Relaxed crystal structures

Ca2Pd6Zn11 (R-3m), relaxed in r2SCAN:
{"group": "R-3m", "cell": {"a": 9.158, "c": 12.619}, "sites": [["Ca", "6c", 0, 0, 0.3585], ["Zn", "6c", 0, 0, 0.1032], ["Zn", "9d", 0.5, 0, 0.5], ["Zn", "18f", 0.3048, 0, 0], ["Pd", "18h", 0.5098, 0.4902, 0.1524]]}

Ca2Pd6Zn11 (R-3m), relaxed in r2SCAN:
{"group": "R-3m", "cell": {"a": 8.984, "c": 13.001}, "sites": [["Ca", "6c", 0, 0, 0.3382], ["Zn", "6c", 0, 0, 0.0935], ["Zn", "9d", 0.5, 0, 0.5], ["Pd", "18f", 0.318, 0, 0], ["Zn", "18h", 0.5019, 0.4981, 0.1585]]}

Ca2Pd4Zn13 (R3m), relaxed in r2SCAN:
{"group": "R3m", "cell": {"a": 8.978, "c": 12.886}, "sites": [["Ca", "3a", 0, 0, 0.348], ["Ca", "3a", 0, 0, 0.6516], ["Pd", "3a", 0, 0, 0.0951], ["Zn", "3a", 0, 0, 0.8967], ["Zn", "9b", 0.504, 0.496, 0.4989], ["Zn", "18c", 0.2977, 0.0017, -0.0027], ["Pd", "9b", 0.5022, 0.4978, 0.1497], ["Zn", "9b", 0.4993, 0.5007, 0.8423]]}

Ca2Pd6Cd11 (R-3m), relaxed in r2SCAN:
{"group": "R-3m", "cell": {"a": 9.731, "c": 14.066}, "sites": [["Ca", "6c", 0, 0, 0.3789], ["Cd", "6c", 0, 0, 0.1095], ["Cd", "9d", 0.5, 0, 0.5], ["Cd", "18f", 0.3353, 0, 0], ["Pd", "18h", 0.5002, 0.4998, 0.1671]]}

Ba2Pd6Cd11 (R-3m), relaxed in r2SCAN:
{"group": "R-3m", "cell": {"a": 9.953, "c": 14.087}, "sites": [["Ba", "6c", 0, 0, 0.369], ["Cd", "6c", 0, 0, 0.1078], ["Cd", "9d", 0.5, 0, 0.5], ["Cd", "18f", 0.3227, 0, 0], ["Pd", "18h", 0.506, 0.494, 0.1621]]}

Ca2Pd6Cu11 (R-3m), relaxed in r2SCAN:
{"group": "R-3m", "cell": {"a": 8.884, "c": 12.136}, "sites": [["Ca", "6c", 0, 0, 0.3478], ["Cu", "6c", 0, 0, 0.099], ["Cu", "9d", 0.5, 0, 0.5], ["Cu", "18f", 0.2748, 0, 0], ["Pd", "18h", 0.5067, 0.4933, 0.1402]]}

Ca2Pd5Zn12 (Cm), relaxed in r2SCAN:
{"group": "Cm", "cell": {"a": 15.928, "b": 9.017, "c": 6.796, "beta": 141.55}, "sites": [["Ca", "2a", 0.355, 0, 0.065], ["Ca", "2a", 0.6476, 0, 0.9312], ["Zn", "2a", 0.1055, 0, 0.3075], ["Zn", "2a", 0.9053, 0, 0.6959], ["Zn", "2a", 0.0108, 0, 0.5073], ["Zn", "4b", 0.7546, 0.2436, 0.497], ["Zn", "4b", 0.1534, 0.1534, -0.0018], ["Zn", "4b", 0.8623, 0.1532, 0.0149], ["Zn", "4b", 0.0026, 0.3017, -0.0059], ["Zn", "2a", 0.6607, 0, 0.4683], ["Pd", "4b", 0.9013, 0.2363, 0.4509], ["Pd", "2a", 0.3395, 0, 0.5411], ["Pd", "4b", 0.1121, 0.2474, 0.5535]]}

Ca2Pd6Al11 (R-3m), relaxed in r2SCAN:
{"group": "R-3m", "cell": {"a": 9.187, "c": 13.069}, "sites": [["Ca", "6c", 0, 0, 0.3566], ["Al", "6c", 0, 0, 0.0988], ["Al", "9d", 0.5, 0, 0.5], ["Al", "18f", 0.3191, 0, 0], ["Pd", "18h", 0.5128, 0.4872, 0.1638]]}

Ca2Pd7Zn10 (R3m), relaxed in r2SCAN:
{"group": "R3m", "cell": {"a": 9.132, "c": 12.602}, "sites": [["Ca", "3a", 0, 0, 0.356], ["Ca", "3a", 0, 0, 0.6463], ["Pd", "3a", 0, 0, 0.092], ["Zn", "3a", 0, 0, 0.8949], ["Zn", "9b", 0.5066, 0.4934, 0.5119], ["Zn", "18c", 0.2954, -0.0011, 0.0121], ["Pd", "9b", 0.5118, 0.4882, 0.1593], ["Pd", "9b", 0.4962, 0.5038, 0.8651]]}
